Relaxed surfaces of Fe3Zn (Pm-3m)

Miller indices refer to the conventional cell with roughly a = 3.7 Å. A slab's termination, or an adsorbate's site, needn't be the most stable one. Unless it was free, the lattice is the bulk crystal's, which may come from another functional.

A (111) slab (15 Fe and 5 Zn atoms, net moment 40.7 μB), relaxed in r2SCAN:
20
Lattice="5.1525 0 0 2.5763 4.4622 0 0 0 22.554" pbc="T T F"
Zn 5.153 2.975 6.84
Fe 1.278 0.738 7.152
Fe 3.875 0.738 7.152
Fe 2.576 2.987 7.152
Fe 5.153 1.5 9.148
Fe 3.875 3.712 9.148
Fe 6.43 3.712 9.148
Zn 2.576 1.487 9.219
Zn 0 0 11.277
Fe 2.576 0 11.277
Fe 1.288 2.231 11.277
Fe 3.864 2.231 11.277
Zn 5.153 2.975 13.335
Fe 1.299 0.75 13.406
Fe 3.853 0.75 13.406
Fe 2.576 2.962 13.406
Fe 5.153 1.476 15.402
Fe 3.854 3.724 15.402
Fe 6.451 3.724 15.402
Zn 2.576 1.487 15.714

A (100) slab (9 Fe and 3 Zn atoms, net moment 23.8 μB), relaxed in r2SCAN with the first 4 atoms held:
12
Lattice="3.6434 0 0 0 3.6434 0 0 0 23.2484" pbc="T T F"
Zn 0 0 10.713
Fe 1.822 1.822 10.713
Fe 1.822 0 12.535
Fe 0 1.822 12.535
Zn 0 0 7.064
Fe 1.822 1.822 7.263
Fe 1.822 0 8.914
Fe 0 1.822 8.914
Zn 0 0 14.328
Fe 1.822 1.822 14.353
Fe 1.822 0 16.128
Fe 0 1.822 16.128

A (110) slab (12 Fe and 4 Zn atoms, net moment 32.8 μB), relaxed in r2SCAN with the first 8 atoms held:
16
Lattice="3.6434 0 0 0 5.1525 0 0 0 23.1569" pbc="T T F"
Fe 1.822 1.288 9.646
Fe 1.822 3.864 9.646
Zn 0 0 10.934
Fe 0 2.576 10.934
Fe 1.822 1.288 12.223
Fe 1.822 3.864 12.223
Fe 0 0 13.511
Zn 0 2.576 13.511
Fe 1.822 1.235 7.175
Fe 1.822 3.918 7.175
Zn 0 2.576 8.294
Fe 0 0 8.364
Fe 1.822 1.287 14.839
Fe 1.822 3.866 14.839
Fe 0 2.576 16.033
Zn 0 0 16.097

A (311) slab (30 Fe and 10 Zn atoms, net moment 80.4 μB), relaxed in r2SCAN:
40
Lattice="5.1525 0 0 2.5763 8.5445 0 0 0 24.0267" pbc="T T F"
Zn 5.153 6.353 7.085
Fe 1.232 1.908 7.204
Fe 3.921 1.908 7.204
Fe 2.576 6.326 7.274
Zn 2.576 3.916 8.011
Fe 5.153 3.946 8.158
Fe 3.851 8.205 8.218
Fe 6.454 8.205 8.218
Fe 2.576 1.587 9.248
Zn 5.153 1.573 9.349
Fe 3.863 5.825 9.268
Fe 6.442 5.825 9.268
Fe 1.306 3.522 10.334
Fe 3.847 3.522 10.334
Fe 2.576 7.758 10.412
Zn 5.153 7.768 10.371
Fe 1.304 1.165 11.459
Fe 3.848 1.165 11.459
Zn 2.576 5.436 11.49
Fe 5.153 5.436 11.471
Zn 5.153 3.109 12.537
Fe 2.576 3.109 12.556
Fe 3.88 7.379 12.567
Fe 6.425 7.379 12.567
Fe 5.153 0.787 13.615
Zn 2.576 0.777 13.655
Fe 3.882 5.023 13.693
Fe 6.423 5.023 13.693
Zn 2.576 6.971 14.677
Fe 1.287 2.72 14.759
Fe 3.866 2.72 14.759
Fe 5.153 6.957 14.778
Fe 1.274 0.339 15.809
Fe 3.878 0.339 15.809
Fe 2.576 4.598 15.868
Zn 5.153 4.628 16.016
Fe 5.153 2.219 16.753
Fe 3.808 6.636 16.822
Fe 6.497 6.636 16.822
Zn 2.576 2.192 16.941

A (221) slab (54 Fe and 18 Zn atoms, net moment 145.7 μB), relaxed in r2SCAN:
72
Lattice="5.1525 0 0 0 15.4575 0 0 0 25.0701" pbc="T T F"
Fe 1.244 1.234 7.228
Fe 3.909 1.234 7.228
Zn 2.576 14.485 7.482
Zn 0 6.996 7.669
Fe 0 14.535 7.748
Fe 2.576 7.099 7.784
Fe 1.263 4.866 8.323
Fe 3.889 4.866 8.323
Fe 1.3 12.408 8.385
Fe 3.853 12.408 8.385
Zn 0 10.192 8.67
Zn 2.576 2.698 8.78
Fe 0 2.678 8.892
Fe 2.576 10.195 8.893
Fe 1.298 0.43 9.456
Fe 3.855 0.43 9.456
Fe 1.279 8.149 9.537
Fe 3.874 8.149 9.537
Fe 2.576 13.75 10.085
Fe 0 6.044 10.15
Zn 2.576 6.051 10.164
Zn 0 13.742 10.155
Fe 1.292 3.885 10.698
Fe 3.861 3.885 10.698
Fe 1.283 11.541 10.677
Fe 3.869 11.541 10.677
Zn 0 1.714 11.279
Fe 2.576 1.722 11.256
Fe 0 9.426 11.317
Zn 2.576 9.417 11.35
Fe 1.296 15.042 11.936
Fe 3.857 15.042 11.936
Fe 1.286 7.303 11.99
Fe 3.866 7.303 11.99
Zn 0 5.153 12.535
Fe 2.576 5.153 12.535
Fe 0 12.881 12.535
Zn 2.576 12.881 12.535
Fe 1.286 3.002 13.08
Fe 3.866 3.002 13.08
Fe 1.296 10.72 13.134
Fe 3.857 10.72 13.134
Zn 2.576 0.888 13.72
Fe 0 0.879 13.754
Zn 0 8.591 13.791
Fe 2.576 8.583 13.815
Fe 1.292 6.42 14.372
Fe 3.861 6.42 14.372
Fe 1.283 14.221 14.394
Fe 3.869 14.221 14.394
Fe 0 4.261 14.92
Zn 2.576 4.254 14.907
Zn 0 12.02 14.915
Fe 2.576 12.012 14.985
Fe 1.279 2.156 15.533
Fe 3.874 2.156 15.533
Fe 1.298 9.875 15.614
Fe 3.855 9.875 15.614
Fe 2.576 0.11 16.177
Fe 0 7.627 16.178
Zn 2.576 7.607 16.29
Zn 0 0.113 16.4
Fe 1.263 5.439 16.747
Fe 3.889 5.439 16.747
Fe 1.3 13.355 16.685
Fe 3.853 13.355 16.685
Fe 2.576 3.206 17.286
Fe 0 11.228 17.323
Zn 0 3.309 17.401
Zn 2.576 11.277 17.588
Fe 1.244 9.071 17.842
Fe 3.909 9.071 17.842

A (211) slab (42 Fe and 14 Zn atoms, net moment 113.3 μB), relaxed in r2SCAN:
56
Lattice="5.1525 0 0 0 12.621 0 0 0 24.5518" pbc="T T F"
Zn 2.576 10.766 7.147
Fe 0 10.795 7.38
Fe 1.285 0.198 7.934
Fe 3.867 0.198 7.934
Fe 1.308 6.332 7.978
Fe 3.845 6.332 7.978
Zn 0 2.35 8.311
Zn 0 8.479 8.401
Fe 2.576 2.258 8.546
Fe 2.576 8.516 8.546
Fe 1.301 4.276 9.345
Fe 3.851 4.276 9.345
Fe 1.296 10.551 9.378
Fe 3.857 10.551 9.378
Fe 0 0.031 10.047
Fe 0 6.37 10.048
Zn 2.576 0.032 10.093
Zn 2.576 6.357 10.122
Fe 1.275 2.143 10.683
Fe 3.877 2.143 10.683
Fe 1.275 8.449 10.754
Fe 3.877 8.449 10.754
Zn 0 4.227 11.55
Fe 2.576 4.21 11.574
Zn 0 10.535 11.597
Fe 2.576 10.522 11.616
Fe 1.288 0 12.276
Fe 3.864 0 12.276
Fe 1.288 6.311 12.276
Fe 3.864 6.311 12.276
Fe 0 2.099 12.936
Zn 2.576 2.086 12.955
Fe 0 8.411 12.978
Zn 2.576 8.394 13.002
Fe 1.301 4.172 13.798
Fe 3.852 4.172 13.798
Fe 1.301 10.478 13.869
Fe 3.851 10.478 13.869
Zn 0 6.264 14.429
Fe 2.576 6.251 14.504
Zn 0 12.589 14.459
Fe 2.576 12.59 14.505
Fe 1.28 2.07 15.174
Fe 3.872 2.07 15.174
Fe 1.275 8.345 15.207
Fe 3.878 8.345 15.207
Fe 0 4.105 16.005
Fe 0 10.363 16.006
Zn 2.576 4.142 16.151
Zn 2.576 10.271 16.241
Fe 1.268 6.289 16.574
Fe 3.884 6.289 16.574
Fe 1.291 12.424 16.618
Fe 3.862 12.424 16.618
Fe 2.576 1.826 17.172
Zn 0 1.855 17.404

A (221) slab (27 Fe and 9 Zn atoms, net moment 73.1 μB), relaxed in r2SCAN with the first 16 atoms held:
36
Lattice="5.1525 0 0 2.5763 7.7288 0 0 0 24.4629" pbc="T T F"
Zn 2.576 6.011 10.106
Fe 5.153 6.011 10.106
Fe 1.288 3.864 10.713
Fe 3.864 3.864 10.713
Fe 2.576 1.718 11.321
Zn 5.153 1.718 11.321
Fe 3.864 7.299 11.928
Fe 6.441 7.299 11.928
Fe 2.576 5.153 12.535
Zn 5.153 5.153 12.535
Fe 1.288 3.006 13.142
Fe 3.864 3.006 13.142
Zn 2.576 0.859 13.75
Fe 5.153 0.859 13.75
Fe 3.864 6.441 14.357
Fe 6.441 6.441 14.357
Fe 1.253 1.289 7.243
Fe 3.9 1.289 7.243
Zn 5.153 6.812 7.471
Fe 2.576 6.862 7.736
Fe 3.889 4.711 8.29
Fe 6.416 4.711 8.29
Zn 2.576 2.629 8.871
Fe 5.153 2.624 8.925
Fe 1.299 0.422 9.48
Fe 3.854 0.422 9.48
Zn 2.576 4.253 14.917
Fe 5.153 4.252 14.937
Fe 1.28 2.119 15.586
Fe 3.873 2.119 15.586
Fe 2.576 0.007 16.142
Zn 5.153 0.008 16.349
Fe 3.88 5.494 16.693
Fe 6.425 5.494 16.693
Fe 2.576 3.277 17.309
Zn 5.153 3.383 17.408

A (211) slab (21 Fe and 7 Zn atoms, net moment 56.5 μB), relaxed in r2SCAN with the first 12 atoms held:
28
Lattice="5.1525 0 0 0 6.3105 0 0 0 23.8081" pbc="T T F"
Fe 1.288 2.104 10.045
Fe 3.864 2.104 10.045
Zn 0 4.207 10.789
Fe 2.576 4.207 10.789
Fe 1.288 0 11.532
Fe 3.864 0 11.532
Fe 0 2.104 12.276
Zn 2.576 2.104 12.276
Fe 1.288 4.207 13.02
Fe 3.864 4.207 13.02
Zn 0 0 13.763
Fe 2.576 0 13.763
Fe 1.273 0.012 7.233
Fe 3.88 0.012 7.233
Zn 0 2.195 7.66
Fe 2.576 2.121 7.836
Fe 1.297 4.199 8.57
Fe 3.855 4.199 8.57
Fe 0 0.008 9.3
Zn 2.576 6.304 9.359
Fe 1.286 2.107 14.479
Fe 3.866 2.107 14.479
Fe 0 4.137 15.223
Zn 2.576 4.189 15.345
Fe 1.287 6.261 15.939
Fe 3.865 6.261 15.939
Fe 2.576 1.983 16.499
Zn 0 1.991 16.728

A (110) slab (24 Fe and 8 Zn atoms, net moment 64.7 μB), relaxed in r2SCAN:
32
Lattice="5.1525 0 0 0 7.2867 0 0 0 24.445" pbc="T T F"
Fe 1.319 5.465 7.285
Fe 3.834 5.465 7.285
Zn 0 0.167 8.205
Zn 0 3.476 8.205
Fe 2.576 0.112 8.373
Fe 2.576 3.531 8.373
Fe 1.282 5.465 9.633
Fe 3.87 5.465 9.633
Fe 1.294 1.822 9.658
Fe 3.858 1.822 9.658
Fe 0 0.025 10.91
Zn 2.576 0.001 10.941
Fe 0 3.619 10.91
Zn 2.576 3.642 10.941
Fe 1.294 1.822 12.245
Fe 3.859 1.822 12.245
Fe 1.282 5.465 12.2
Fe 3.87 5.465 12.2
Zn 0 3.644 13.504
Fe 2.576 3.668 13.535
Zn 0 7.286 13.504
Fe 2.576 7.262 13.535
Fe 1.294 1.822 14.812
Fe 3.859 1.822 14.812
Fe 1.282 5.465 14.787
Fe 3.871 5.465 14.787
Fe 0 3.755 16.072
Fe 0 7.175 16.072
Zn 2.576 3.811 16.24
Zn 2.576 7.119 16.24
Fe 1.257 1.822 17.16
Fe 3.895 1.822 17.16

A (320) slab (33 Fe and 11 Zn atoms, net moment 89.1 μB), relaxed in r2SCAN with the first 18 atoms held:
44
Lattice="3.6434 0 0 0 13.1364 0 0 0 25.2554" pbc="T T F"
Zn 0 4.042 10.607
Fe 1.822 10.61 10.607
Fe 1.822 0 11.112
Fe 0 6.568 11.112
Fe 1.822 2.526 11.617
Zn 0 9.094 11.617
Fe 1.822 5.052 12.122
Fe 0 11.621 12.122
Zn 0 1.01 12.628
Fe 1.822 7.579 12.628
Fe 0 3.537 13.133
Fe 1.822 10.105 13.133
Zn 0 6.063 13.638
Fe 1.822 12.631 13.638
Fe 1.822 2.021 14.143
Fe 0 8.589 14.143
Fe 1.822 4.547 14.649
Zn 0 11.115 14.649
Fe 0 12.627 7.179
Zn 0 2.051 7.553
Fe 1.822 8.672 7.777
Fe 0 4.56 8.132
Fe 1.822 11.167 8.14
Fe 1.822 0.521 8.549
Zn 0 7.088 8.519
Fe 1.822 3.062 9.039
Fe 0 9.637 9.062
Fe 1.822 5.596 9.544
Zn 0 12.142 9.635
Fe 0 1.529 10.084
Fe 1.822 8.088 10.121
Fe 1.822 7.071 15.148
Fe 0 0.468 15.151
Fe 1.822 9.587 15.645
Zn 0 2.998 15.716
Fe 0 5.521 16.156
Fe 1.822 12.079 16.262
Fe 1.822 1.438 16.527
Zn 0 8.038 16.718
Fe 1.822 4.066 17.108
Fe 0 10.593 17.134
Fe 1.822 6.477 17.534
Zn 0 13.133 17.656
Fe 1.822 9.152 17.993

A (320) slab (33 Fe and 11 Zn atoms, net moment 89 μB), relaxed in r2SCAN with the first 16 atoms held:
44
Lattice="3.6434 0 0 0 13.1364 0 0 0 24.7501" pbc="T T F"
Fe 1.822 5.558 10.607
Zn 0 12.126 10.607
Fe 0 1.516 11.112
Fe 1.822 8.084 11.112
Zn 0 4.042 11.617
Fe 1.822 10.61 11.617
Fe 1.822 0 12.122
Fe 0 6.568 12.122
Fe 1.822 2.526 12.628
Zn 0 9.094 12.628
Fe 1.822 5.052 13.133
Fe 0 11.621 13.133
Zn 0 1.01 13.638
Fe 1.822 7.579 13.638
Fe 0 3.537 14.143
Fe 1.822 10.105 14.143
Fe 0 7.575 7.189
Fe 1.822 0.94 7.26
Zn 0 10.124 7.53
Fe 1.822 3.636 7.683
Fe 1.822 6.099 8.139
Fe 0 12.637 8.13
Zn 0 2.072 8.526
Fe 1.822 8.599 8.552
Fe 1.822 11.148 8.995
Fe 0 4.599 9.057
Fe 1.822 0.525 9.611
Zn 0 7.094 9.639
Fe 1.822 3.049 10.088
Fe 0 9.627 10.066
Zn 0 6.038 14.643
Fe 1.822 12.607 14.672
Fe 1.822 2.014 15.112
Fe 0 8.545 15.129
Fe 1.822 4.494 15.713
Zn 0 11.058 15.728
Fe 0 0.451 16.143
Fe 1.822 7.003 16.21
Fe 1.822 9.475 16.53
Zn 0 2.991 16.718
Fe 0 5.495 17.117
Fe 1.822 12.121 17.134
Fe 1.822 1.4 17.427
Zn 0 8.034 17.638

A (310) slab (27 Fe and 9 Zn atoms, net moment 73 μB), relaxed in r2SCAN with the first 16 atoms held:
36
Lattice="3.6434 0 0 0 11.5214 0 0 0 23.9332" pbc="T T F"
Zn 0 1.152 9.95
Fe 0 6.913 9.95
Fe 1.822 5.185 10.526
Fe 1.822 10.945 10.526
Fe 0 3.456 11.102
Zn 0 9.217 11.102
Fe 1.822 1.728 11.679
Fe 1.822 7.489 11.679
Fe 0 0 12.255
Zn 0 5.761 12.255
Fe 1.822 4.032 12.831
Fe 1.822 9.793 12.831
Zn 0 2.304 13.407
Fe 0 8.065 13.407
Fe 1.822 0.576 13.983
Fe 1.822 6.337 13.983
Fe 1.822 3.845 7.202
Fe 1.822 9.835 7.273
Zn 0 8.088 7.625
Fe 0 2.224 7.653
Fe 1.822 0.611 8.258
Fe 1.822 6.387 8.322
Zn 0 4.634 8.723
Fe 0 10.431 8.766
Fe 1.822 2.875 9.374
Fe 1.822 8.643 9.387
Zn 0 10.361 14.507
Fe 0 4.583 14.55
Fe 1.822 2.767 15.215
Fe 1.822 8.594 15.188
Fe 0 1.104 15.711
Zn 0 6.889 15.785
Fe 1.822 5.122 16.075
Fe 1.822 10.952 16.212
Zn 0 3.432 16.827
Fe 0 9.302 16.751
